Relaxed crystal structures

MnGa2Cl8 (Pc), relaxed in r2SCAN+U+rVV10:
{"group": "Pc", "cell": {"a": 6.975, "b": 6.385, "c": 12.628, "beta": 92.87}, "sites": [["Mn", "2a", 0, 0.2491, 0], ["Ga", "2a", 0.1618, 0.0713, 0.2382], ["Ga", "2a", 0.5633, 0.4327, 0.0415], ["Cl", "2a", 0.0539, 0.3871, 0.1921], ["Cl", "2a", 0.1664, 0.0707, 0.577], ["Cl", "2a", 0.2967, 0.4327, 0.9383], ["Cl", "2a", 0.4299, 0.0724, 0.3241], ["Cl", "2a", 0.5391, 0.4072, 0.6871], ["Cl", "2a", 0.6728, 0.1084, 0.0588], ["Cl", "2a", 0.7957, 0.4332, 0.4475], ["Cl", "2a", 0.9282, 0.0873, 0.8188]]}

K4MnCl6 (R-3c), relaxed in r2SCAN+U+rVV10:
{"group": "R-3c", "cell": {"a": 11.873, "c": 14.744}, "sites": [["Mn", "6b", 0, 0, 0], ["K", "6a", 0, 0, 0.25], ["K", "18e", 0.3758, 0, 0.25], ["Cl", "36f", 0.1894, 0.0305, 0.1005]]}

Cs2MnCl6 (Fm-3m), relaxed in r2SCAN+U+rVV10:
{"group": "Fm-3m", "cell": {"a": 10.101}, "sites": [["Mn", "4a", 0, 0, 0], ["Cs", "8c", 0.25, 0.25, 0.25], ["Cl", "24e", 0.2276, 0, 0]]}

Rb4MnCl6 (R-3c), relaxed in r2SCAN+U+rVV10:
{"group": "R-3c", "cell": {"a": 12.232, "c": 15.456}, "sites": [["Mn", "6b", 0, 0, 0], ["Rb", "6a", 0, 0, 0.25], ["Rb", "18e", 0.3707, 0, 0.25], ["Cl", "36f", 0.1835, 0.0257, 0.0962]]}

Cs4MnCl6 (R-3c), relaxed in r2SCAN+U+rVV10:
{"group": "R-3c", "cell": {"a": 12.679, "c": 16.362}, "sites": [["Mn", "6b", 0, 0, 0], ["Cs", "6a", 0, 0, 0.25], ["Cs", "18e", 0.3634, 0, 0.25], ["Cl", "36f", 0.1757, 0.0193, 0.0912]]}

Fr4MnCl6 (R-3c), relaxed in r2SCAN+U+rVV10:
{"group": "R-3c", "cell": {"a": 12.855, "c": 16.739}, "sites": [["Mn", "6b", 0, 0, 0], ["Fr", "6a", 0, 0, 0.25], ["Fr", "18e", 0.3599, 0, 0.25], ["Cl", "36f", 0.1724, 0.0164, 0.0892]]}

MnI2Cl8 (P42/n), relaxed in r2SCAN+U+rVV10:
{"group": "P4_2/n", "origin": 1, "cell": {"a": 9.442, "c": 7.487}, "sites": [["Mn", "2a", 0, 0, 0], ["I", "4c", 0.25, 0.25, 0.25], ["Cl", "8g", 0.2445, 1.0001, 0.121], ["Cl", "8g", 0.4993, 0.2895, 0.1542]]}

Cs4MnCl6 (P4/mnc), relaxed in r2SCAN+U+rVV10:
{"group": "P4/mnc", "cell": {"a": 9.008, "c": 9.585}, "sites": [["Mn", "2a", 0, 0, 0], ["Cs", "8g", 0.1555, 0.6555, 0.25], ["Cl", "4e", 0, 0, 0.2593], ["Cl", "8h", 0.1043, 0.2777, 0]]}

Fr4MnCl6 (R-3c), relaxed in r2SCAN+U:
{"group": "R-3c", "cell": {"a": 13.083, "c": 16.87}, "sites": [["Mn", "6b", 0, 0, 0], ["Fr", "6a", 0, 0, 0.25], ["Fr", "18e", 0.3632, 0, 0.25], ["Cl", "36f", 0.1708, 0.0176, 0.0889]]}

Fr4MnCl6 (I4/mmm), relaxed in r2SCAN+U+rVV10:
{"group": "I4/mmm", "cell": {"a": 5.088, "c": 31.3}, "sites": [["Mn", "2a", 0, 0, 0], ["Cl", "4c", 0, 0.5, 0], ["Cl", "4e", 0, 0, 0.0812], ["Fr", "4e", 0, 0, 0.1937], ["Cl", "4e", 0, 0, 0.3056], ["Fr", "4e", 0, 0, 0.4194]]}

Fr4MnCl6 (P4/m), relaxed in r2SCAN+U+rVV10:
{"group": "P4/m", "cell": {"a": 8.727, "c": 4.781}, "sites": [["Mn", "1a", 0, 0, 0], ["Cl", "1b", 0, 0, 0.5], ["Cl", "1c", 0.5, 0.5, 0], ["Cl", "4j", 0.0884, 0.2878, 0], ["Fr", "4k", 0.3733, 0.1974, 0.5]]}
